Relaxed surfaces of Au5Rh8Ti12 (I4/mmm)

Miller indices refer to the conventional cell with roughly a = 3.0 Å, c = 89.4 Å. A slab's termination, or an adsorbate's site, needn't be the most stable one. Unless it was free, the lattice is the bulk crystal's, which may come from another functional.

A (001) slab with H added as an adsorbate (Au20HRh32Ti48, net moment 28.4 μB), relaxed in r2SCAN with the first 92 atoms held:
101
Lattice="5.9099 0 0 0 5.9099 0 0 0 57.2645" pbc="T T F"
Au 0 0 6.148
Au 2.955 0 6.148
Au 0 2.955 6.148
Au 2.955 2.955 6.148
Ti 1.477 1.477 7.992
Ti 4.432 1.477 7.992
Ti 1.477 4.432 7.992
Ti 4.432 4.432 7.992
Rh 0 0 9.77
Rh 2.955 0 9.77
Rh 0 2.955 9.77
Rh 2.955 2.955 9.77
Ti 1.477 1.477 11.364
Ti 4.432 1.477 11.364
Ti 1.477 4.432 11.364
Ti 4.432 4.432 11.364
Rh 0 0 12.938
Rh 2.955 0 12.938
Rh 0 2.955 12.938
Rh 2.955 2.955 12.938
Ti 1.477 1.477 14.735
Ti 4.432 1.477 14.735
Ti 1.477 4.432 14.735
Ti 4.432 4.432 14.735
Au 0 0 16.7
Au 2.955 0 16.7
Au 0 2.955 16.7
Au 2.955 2.955 16.7
Ti 1.477 1.477 18.664
Ti 4.432 1.477 18.664
Ti 1.477 4.432 18.664
Ti 4.432 4.432 18.664
Rh 0 0 20.451
Rh 2.955 0 20.451
Rh 0 2.955 20.451
Rh 2.955 2.955 20.451
Ti 1.477 1.477 22.04
Ti 4.432 1.477 22.04
Ti 1.477 4.432 22.04
Ti 4.432 4.432 22.04
Rh 0 0 23.63
Rh 2.955 0 23.63
Rh 0 2.955 23.63
Rh 2.955 2.955 23.63
Ti 1.477 1.477 25.417
Ti 4.432 1.477 25.417
Ti 1.477 4.432 25.417
Ti 4.432 4.432 25.417
Au 0 0 27.382
Au 2.955 0 27.382
Au 0 2.955 27.382
Au 2.955 2.955 27.382
Ti 1.477 1.477 29.348
Ti 4.432 1.477 29.348
Ti 1.477 4.432 29.348
Ti 4.432 4.432 29.348
Rh 0 0 31.134
Rh 2.955 0 31.134
Rh 0 2.955 31.134
Rh 2.955 2.955 31.134
Ti 1.477 1.477 32.724
Ti 4.432 1.477 32.724
Ti 1.477 4.432 32.724
Ti 4.432 4.432 32.724
Rh 0 0 34.314
Rh 2.955 0 34.314
Rh 0 2.955 34.314
Rh 2.955 2.955 34.314
Ti 1.477 1.477 36.1
Ti 4.432 1.477 36.1
Ti 1.477 4.432 36.1
Ti 4.432 4.432 36.1
Au 0 0 38.064
Au 2.955 0 38.064
Au 0 2.955 38.064
Au 2.955 2.955 38.064
Ti 1.477 1.477 40.029
Ti 4.432 1.477 40.029
Ti 1.477 4.432 40.029
Ti 4.432 4.432 40.029
Rh 0 0 41.827
Rh 2.955 0 41.827
Rh 0 2.955 41.827
Rh 2.955 2.955 41.827
Ti 1.477 1.477 43.4
Ti 4.432 1.477 43.4
Ti 1.477 4.432 43.4
Ti 4.432 4.432 43.4
Rh 0 0 44.994
Rh 2.955 0 44.994
Rh 0 2.955 44.994
Rh 2.955 2.955 44.994
Ti 4.432 1.408 46.8
Ti 1.477 1.459 46.789
Ti 1.477 4.451 46.789
Ti 4.432 4.502 46.8
Au 2.97 2.955 48.602
Au 5.895 2.955 48.602
Au 0.031 0 48.706
Au 2.924 0 48.706
H 1.477 0 49.84

A (001) slab with H added as an adsorbate (Au20HRh32Ti48, net moment 28.4 μB), relaxed in r2SCAN with the first 92 atoms held:
101
Lattice="5.9099 0 0 0 5.9099 0 0 0 57.2645" pbc="T T F"
Au 0 0 6.148
Au 2.955 0 6.148
Au 0 2.955 6.148
Au 2.955 2.955 6.148
Ti 1.477 1.477 7.992
Ti 4.432 1.477 7.992
Ti 1.477 4.432 7.992
Ti 4.432 4.432 7.992
Rh 0 0 9.77
Rh 2.955 0 9.77
Rh 0 2.955 9.77
Rh 2.955 2.955 9.77
Ti 1.477 1.477 11.364
Ti 4.432 1.477 11.364
Ti 1.477 4.432 11.364
Ti 4.432 4.432 11.364
Rh 0 0 12.938
Rh 2.955 0 12.938
Rh 0 2.955 12.938
Rh 2.955 2.955 12.938
Ti 1.477 1.477 14.735
Ti 4.432 1.477 14.735
Ti 1.477 4.432 14.735
Ti 4.432 4.432 14.735
Au 0 0 16.7
Au 2.955 0 16.7
Au 0 2.955 16.7
Au 2.955 2.955 16.7
Ti 1.477 1.477 18.664
Ti 4.432 1.477 18.664
Ti 1.477 4.432 18.664
Ti 4.432 4.432 18.664
Rh 0 0 20.451
Rh 2.955 0 20.451
Rh 0 2.955 20.451
Rh 2.955 2.955 20.451
Ti 1.477 1.477 22.04
Ti 4.432 1.477 22.04
Ti 1.477 4.432 22.04
Ti 4.432 4.432 22.04
Rh 0 0 23.63
Rh 2.955 0 23.63
Rh 0 2.955 23.63
Rh 2.955 2.955 23.63
Ti 1.477 1.477 25.417
Ti 4.432 1.477 25.417
Ti 1.477 4.432 25.417
Ti 4.432 4.432 25.417
Au 0 0 27.382
Au 2.955 0 27.382
Au 0 2.955 27.382
Au 2.955 2.955 27.382
Ti 1.477 1.477 29.348
Ti 4.432 1.477 29.348
Ti 1.477 4.432 29.348
Ti 4.432 4.432 29.348
Rh 0 0 31.134
Rh 2.955 0 31.134
Rh 0 2.955 31.134
Rh 2.955 2.955 31.134
Ti 1.477 1.477 32.724
Ti 4.432 1.477 32.724
Ti 1.477 4.432 32.724
Ti 4.432 4.432 32.724
Rh 0 0 34.314
Rh 2.955 0 34.314
Rh 0 2.955 34.314
Rh 2.955 2.955 34.314
Ti 1.477 1.477 36.1
Ti 4.432 1.477 36.1
Ti 1.477 4.432 36.1
Ti 4.432 4.432 36.1
Au 0 0 38.064
Au 2.955 0 38.064
Au 0 2.955 38.064
Au 2.955 2.955 38.064
Ti 1.477 1.477 40.029
Ti 4.432 1.477 40.029
Ti 1.477 4.432 40.029
Ti 4.432 4.432 40.029
Rh 0 0 41.827
Rh 2.955 0 41.827
Rh 0 2.955 41.827
Rh 2.955 2.955 41.827
Ti 1.477 1.477 43.4
Ti 4.432 1.477 43.4
Ti 1.477 4.432 43.4
Ti 4.432 4.432 43.4
Rh 0 0 44.994
Rh 2.955 0 44.994
Rh 0 2.955 44.994
Rh 2.955 2.955 44.994
Ti 1.414 1.414 46.815
Ti 4.494 1.415 46.815
Ti 1.415 4.494 46.815
Ti 4.496 4.496 46.815
Au 2.955 2.955 48.557
Au 2.955 0 48.668
Au 0 2.955 48.668
Au 0 0 48.845
H 0.008 0.008 50.493
